Relaxed structures from a DFT study of these cases:
- the reaction Hf* + F* + CH3OH(g) → Hf(OCH3)* + HF(g) at a top Hf atom (originally bonded to already come out onto the surface, 6.3 Å from its site, and has 6 F) on fluorinated monoclinic HfO2(-111), with 18.3 F per nm²
- the reaction Hf(OCH3)* + 3 F* → Hf vacancy + HfF3(OCH3)(g) at a top Hf atom (originally bonded to already come out onto the surface, 6.3 Å from its site, and has 6 F) on fluorinated monoclinic HfO2(-111), with 18.3 F per nm²
- the reaction Hf* + 4 F* → Hf vacancy + HfF4(g) at a top Hf atom (originally bonded to already come out onto the surface, 6.3 Å from its site, and has 6 F) on fluorinated monoclinic HfO2(-111), with 18.3 F per nm²
- the reaction Hf* + 4 F* + CH3OH(g) → Hf vacancy + HfF3(OCH3)(g) + HF(g) at a top Hf atom (originally bonded to already come out onto the surface, 6.3 Å from its site, and has 6 F) on fluorinated monoclinic HfO2(-111), with 18.3 F per nm²
- the reaction Hf* + F* + Si(CH3)3(OCH3)(g) → Hf(OCH3)* + SiF(CH3)3(g) at a top Hf atom (originally bonded to already come out onto the surface, 6.3 Å from its site, and has 6 F) on fluorinated monoclinic HfO2(-111), with 18.3 F per nm²
- the reaction Hf* + 4 F* + Si(CH3)3(OCH3)(g) → Hf vacancy + HfF3(OCH3)(g) + SiF(CH3)3(g) at a top Hf atom (originally bonded to already come out onto the surface, 6.3 Å from its site, and has 6 F) on fluorinated monoclinic HfO2(-111), with 18.3 F per nm²
- a top Hf atom (originally bonded to already come out onto the surface, 6.3 Å from its site, and has 6 F) carrying 1 OCH3 (the surface has 1 F fewer) on fluorinated monoclinic HfO2(-111), with 18.3 F per nm²

They can include metastable forms and reference structures, such as a clean host or a free molecule. Learned potentials proposed many of the starting structures, and made any amorphous part.

A slab (CF47H3Hf36O49), relaxed in r2SCAN+rVV10 with the first 48 atoms held:
136
Lattice="11.8704 0 0 -4.9449 11.0328 0 0 0 30" pbc="T T F"
F 9.338 1.95 6.002
F 3.736 5.632 6
F -1.868 9.308 6
F 6.496 1.331 6.55
F 0.893 5.012 6.549
F 7.156 8.689 6.55
F 2.478 2.904 6.79
F 8.741 6.584 6.793
F 3.136 10.257 6.793
F -0.059 2.375 6.91
F 6.208 6.051 6.912
F 0.603 9.726 6.913
F 7.902 3.656 7.112
F 2.297 7.333 7.113
F -3.308 11.009 7.113
F 10.588 0.273 7.436
F 4.982 3.952 7.436
F -0.624 7.63 7.437
O 4.238 0.622 7.831
Hf 9.644 2.478 7.787
O -1.368 4.301 7.831
Hf 4.039 6.155 7.787
O 4.898 7.978 7.832
Hf -1.566 9.832 7.787
Hf 6.326 0.195 8.047
Hf 0.721 3.875 8.045
Hf 6.986 7.552 8.046
Hf 3.796 2.488 8.232
Hf -1.809 6.166 8.234
Hf 4.457 9.844 8.233
F 8.348 0.873 8.5
F 2.743 4.551 8.499
F -2.862 8.229 8.502
Hf 0.484 0.349 8.714
Hf 6.749 4.027 8.713
Hf 1.143 7.705 8.713
F 1.806 2.053 8.871
O 5.873 2.157 8.941
F 8.072 5.729 8.873
O 0.267 5.835 8.941
F 2.467 9.407 8.875
O 6.533 9.512 8.942
O -0.677 2.062 9.205
O 5.588 5.74 9.205
O -0.017 9.419 9.206
O 8.494 3.226 9.455
O 2.889 6.904 9.455
O -2.716 10.583 9.456
O 3.792 2.904 10.185
O -1.798 6.562 10.177
O 4.479 10.289 10.166
O 6.598 0.193 10.485
O 1.008 3.874 10.526
O 7.257 7.554 10.483
O 0.215 0.262 10.808
O 6.478 3.943 10.814
O 0.877 7.612 10.818
Hf 5.476 1.987 11.112
Hf -0.104 5.647 11.105
Hf 6.159 9.329 11.093
O 4.198 0.415 11.25
Hf -0.269 2.306 11.254
O -1.379 4.083 11.314
Hf 5.966 5.986 11.304
O 4.865 7.782 11.253
Hf 0.363 9.678 11.307
Hf 8.533 3.5 11.528
O 4.021 5.357 11.53
Hf 2.936 7.153 11.471
O -1.578 9.033 11.539
Hf -2.674 10.842 11.515
O 9.655 1.697 11.581
Hf 8.365 0.131 11.708
Hf -2.866 7.468 11.729
Hf 2.792 3.754 11.812
O 7.998 5.543 12.02
O 2.449 9.218 11.992
O 1.753 1.836 12.069
O 7.236 1.908 12.277
O 1.669 5.611 12.333
O -3.976 9.261 12.32
O -1.188 6.537 12.629
O 5.106 10.203 12.637
O 4.468 2.837 12.689
F -0.25 2.481 13.336
O 5.925 6.277 13.368
O 0.459 10.039 13.356
O 8.705 3.666 13.622
O 3.239 7.32 13.579
O -2.295 10.887 13.601
O 8.046 0.027 13.904
O -3.232 7.31 13.866
F 0.785 7.519 13.916
O 2.367 3.686 13.952
Hf 7.653 5.381 14.127
Hf 2.168 9.162 14.06
Hf 1.448 1.644 14.241
F 0.011 4.978 14.163
O 0.208 0.03 14.315
F 6.195 8.675 14.433
Hf 7.678 2.103 14.471
O 6.423 3.767 14.521
Hf 1.939 5.714 14.487
Hf -3.502 9.317 14.519
F 5.672 1.297 14.645
Hf -1.179 6.766 14.605
Hf 5.209 10.703 14.6
Hf 4.486 3.349 14.784
F 9.748 1.599 14.882
Hf 4.83 7.037 15.038
O -1.463 8.717 14.998
F 3.343 1.63 15.14
O 3.923 5.256 15.07
Hf -0.682 10.629 15.118
F 3.946 9.127 15.217
F 9.344 5.515 15.465
F 6.612 6.135 15.741
F 1.14 9.604 15.718
F 0.835 2.385 15.881
F 2.676 7.158 15.854
F -2.721 10.668 15.935
F 0.345 6.356 15.957
F 7.773 8.599 16.306
F 7.668 1.983 16.356
F 5.709 10.363 16.527
F 4.697 3.121 16.653
F 4.557 0.085 16.917
F 5.178 7.749 16.876
Hf 6.536 9.028 18.109
H 1.534 1.208 18.251
O -4.142 10.366 18.651
F 7.275 7.435 18.828
H 2.72 0.036 18.861
C 1.689 0.381 18.949
F 5.009 9.344 19.186
H 1.509 0.734 19.967

A slab (CF47H3Hf36O49), relaxed in r2SCAN+rVV10 with the first 48 atoms held:
136
Lattice="11.8704 0 0 -4.9449 11.0328 0 0 0 30" pbc="T T F"
F 9.338 1.95 6.002
F 3.736 5.632 6
F -1.868 9.308 6
F 6.496 1.331 6.55
F 0.893 5.012 6.549
F 7.156 8.689 6.55
F 2.478 2.904 6.79
F 8.741 6.584 6.793
F 3.136 10.257 6.793
F -0.059 2.375 6.91
F 6.208 6.051 6.912
F 0.603 9.726 6.913
F 7.902 3.656 7.112
F 2.297 7.333 7.113
F -3.308 11.009 7.113
F 10.588 0.273 7.436
F 4.982 3.952 7.436
F -0.624 7.63 7.437
O 4.238 0.622 7.831
Hf 9.644 2.478 7.787
O -1.368 4.301 7.831
Hf 4.039 6.155 7.787
O 4.898 7.978 7.832
Hf -1.566 9.832 7.787
Hf 6.326 0.195 8.047
Hf 0.721 3.875 8.045
Hf 6.986 7.552 8.046
Hf 3.796 2.488 8.232
Hf -1.809 6.166 8.234
Hf 4.457 9.844 8.233
F 8.348 0.873 8.5
F 2.743 4.551 8.499
F -2.862 8.229 8.502
Hf 0.484 0.349 8.714
Hf 6.749 4.027 8.713
Hf 1.143 7.705 8.713
F 1.806 2.053 8.871
O 5.873 2.157 8.941
F 8.072 5.729 8.873
O 0.267 5.835 8.941
F 2.467 9.407 8.875
O 6.533 9.512 8.942
O -0.677 2.062 9.205
O 5.588 5.74 9.205
O -0.017 9.419 9.206
O 8.494 3.226 9.455
O 2.889 6.904 9.455
O -2.716 10.583 9.456
O 3.787 2.896 10.178
O -1.812 6.576 10.174
O 4.48 10.278 10.175
O 6.598 0.196 10.466
O 0.967 3.81 10.467
O 7.285 7.562 10.507
O 0.226 0.261 10.809
O 6.485 3.932 10.807
O 0.854 7.637 10.808
Hf 5.499 1.967 11.048
Hf -0.097 5.641 11.083
Hf 6.159 9.318 11.099
Hf -0.298 2.291 11.248
O 4.889 7.766 11.236
O 4.2 0.431 11.276
O -1.388 4.07 11.334
Hf 5.965 5.984 11.299
Hf 0.367 9.669 11.317
Hf 8.53 3.493 11.529
O 4.039 5.348 11.516
Hf 2.913 7.132 11.511
Hf -2.668 10.838 11.511
O 9.628 1.687 11.577
O -1.583 9.043 11.569
Hf 8.357 0.1 11.725
Hf -2.856 7.458 11.748
Hf 2.722 3.832 11.759
O 7.998 5.535 12.04
O 2.415 9.222 11.986
O 1.74 1.836 12.104
O 1.656 5.589 12.118
O 7.208 1.888 12.299
O -3.968 9.287 12.364
O 4.515 2.914 12.62
O -1.179 6.5 12.631
O 5.134 10.217 12.648
F -0.274 2.447 13.352
O 5.881 6.122 13.393
O 0.449 10.028 13.371
O 3.429 7.483 13.534
O 8.683 3.63 13.634
O -2.275 10.976 13.649
O 2.424 3.651 13.889
O -3.235 7.301 13.879
O 3.105 11.022 13.904
F 0.797 7.494 14.003
Hf 2.16 9.062 14.076
Hf 1.454 1.657 14.197
Hf 7.668 5.366 14.153
F 0.095 4.977 14.273
O 0.207 0.053 14.438
Hf 7.708 2.045 14.47
Hf 4.523 3.253 14.522
F 6.135 8.637 14.459
F 5.598 1.318 14.586
Hf -1.114 6.768 14.593
Hf -3.51 9.315 14.55
Hf 5.171 10.61 14.631
O 6.446 3.706 14.688
F 9.743 1.537 14.936
Hf 4.729 6.89 15.003
O -1.483 8.715 14.998
Hf -0.668 10.589 15.127
F 3.328 1.777 15.338
O 3.976 5.029 15.279
F 9.394 5.487 15.431
F 3.83 9.139 15.36
Hf 1.784 5.032 15.495
F 0.923 2.881 15.712
F 6.645 6.143 15.734
F 1.108 9.547 15.74
F 2.594 6.926 15.808
F -2.667 10.651 15.983
F 0.151 6.294 16.193
F 7.577 1.786 16.347
F 7.756 8.589 16.312
F 5.686 10.299 16.573
F 5.094 7.652 16.836
F 4.655 0.213 16.872
F 2.063 4.502 17.263
Hf 6.444 8.892 18.098
H 1.354 1.103 18.442
F 7.193 7.27 18.745
O -4.235 10.206 18.715
H -2.325 10.95 18.828
C 1.59 0.214 19.036
F 4.929 9.158 19.204
H 1.496 0.466 20.094

A slab (CF47H3Hf36O49), relaxed in r2SCAN+rVV10 with the first 48 atoms held:
136
Lattice="11.8704 0 0 -4.9449 11.0328 0 0 0 30" pbc="T T F"
F 9.338 1.95 6.002
F 3.736 5.632 6
F -1.868 9.308 6
F 6.496 1.331 6.55
F 0.893 5.012 6.549
F 7.156 8.689 6.55
F 2.478 2.904 6.79
F 8.741 6.584 6.793
F 3.136 10.257 6.793
F -0.059 2.375 6.91
F 6.208 6.051 6.912
F 0.603 9.726 6.913
F 7.902 3.656 7.112
F 2.297 7.333 7.113
F -3.308 11.009 7.113
F 10.588 0.273 7.436
F 4.982 3.952 7.436
F -0.624 7.63 7.437
O 4.238 0.622 7.831
Hf 9.644 2.478 7.787
O -1.368 4.301 7.831
Hf 4.039 6.155 7.787
O 4.898 7.978 7.832
Hf -1.566 9.832 7.787
Hf 6.326 0.195 8.047
Hf 0.721 3.875 8.045
Hf 6.986 7.552 8.046
Hf 3.796 2.488 8.232
Hf -1.809 6.166 8.234
Hf 4.457 9.844 8.233
F 8.348 0.873 8.5
F 2.743 4.551 8.499
F -2.862 8.229 8.502
Hf 0.484 0.349 8.714
Hf 6.749 4.027 8.713
Hf 1.143 7.705 8.713
F 1.806 2.053 8.871
O 5.873 2.157 8.941
F 8.072 5.729 8.873
O 0.267 5.835 8.941
F 2.467 9.407 8.875
O 6.533 9.512 8.942
O -0.677 2.062 9.205
O 5.588 5.74 9.205
O -0.017 9.419 9.206
O 8.494 3.226 9.455
O 2.889 6.904 9.455
O -2.716 10.583 9.456
O 3.789 2.904 10.18
O -1.807 6.569 10.175
O 4.481 10.283 10.168
O 6.594 0.2 10.462
O 0.974 3.834 10.47
O 7.277 7.555 10.496
O 0.216 0.256 10.809
O 6.482 3.935 10.809
O 0.863 7.626 10.811
Hf 5.492 1.974 11.054
Hf -0.095 5.646 11.093
Hf 6.158 9.317 11.094
O 4.878 7.765 11.23
O 4.207 0.432 11.283
Hf -0.282 2.29 11.257
O -1.38 4.075 11.344
Hf 5.965 5.984 11.295
Hf 0.364 9.667 11.31
Hf 8.535 3.496 11.527
O 4.031 5.345 11.527
Hf 2.919 7.127 11.509
Hf -2.673 10.852 11.514
O 9.635 1.689 11.588
O -1.58 9.044 11.551
Hf 8.355 0.109 11.708
Hf -2.853 7.461 11.736
Hf 2.707 3.81 11.768
O 8.01 5.535 12.029
O 2.422 9.22 11.979
O 1.751 1.844 12.06
O 1.649 5.583 12.197
O 7.202 1.895 12.289
O -3.958 9.271 12.335
O 4.487 2.918 12.647
O -1.157 6.537 12.638
O 5.104 10.196 12.633
F -0.246 2.457 13.345
O 5.924 6.191 13.372
O 0.444 9.969 13.371
O 8.657 3.635 13.632
O 3.397 7.458 13.551
O -2.25 10.964 13.633
O 8.035 0.004 13.884
O 2.349 3.645 13.933
O -3.232 7.3 13.875
Hf 7.657 5.367 14.144
F 0.878 7.394 14.065
Hf 2.182 9.094 14.067
Hf 1.453 1.632 14.264
F 0.008 4.955 14.302
O -4.733 11.031 14.29
F 6.17 8.649 14.43
Hf 7.674 2.051 14.464
Hf 4.477 3.298 14.544
Hf -3.507 9.319 14.523
F 5.581 1.313 14.56
Hf -1.166 6.779 14.608
Hf 5.197 10.675 14.597
O 6.416 3.717 14.696
F 9.727 1.578 14.892
Hf 4.807 6.998 14.999
O -1.481 8.726 15.003
O 3.998 5.152 15.115
Hf 1.835 5.406 15.128
Hf -0.669 10.597 15.119
F 3.901 9.176 15.309
F 3.343 1.793 15.358
F 9.361 5.494 15.446
F 6.649 6.153 15.737
F 1.132 9.572 15.728
F 0.669 2.234 15.877
F 2.722 7.093 15.909
F -2.7 10.692 15.939
F 0.157 6.432 16.151
F 7.569 1.739 16.334
F 7.775 8.609 16.304
F 5.75 10.371 16.517
F 1.885 4.408 16.695
F 5.174 7.734 16.842
F 4.627 0.182 16.881
Hf 6.493 9.01 18.093
H 1.429 1.196 18.287
O -4.169 10.322 18.671
H 2.675 0.051 18.836
F 7.188 7.403 18.832
C 1.635 0.36 18.961
F 4.944 9.372 19.125
H 1.478 0.688 19.991
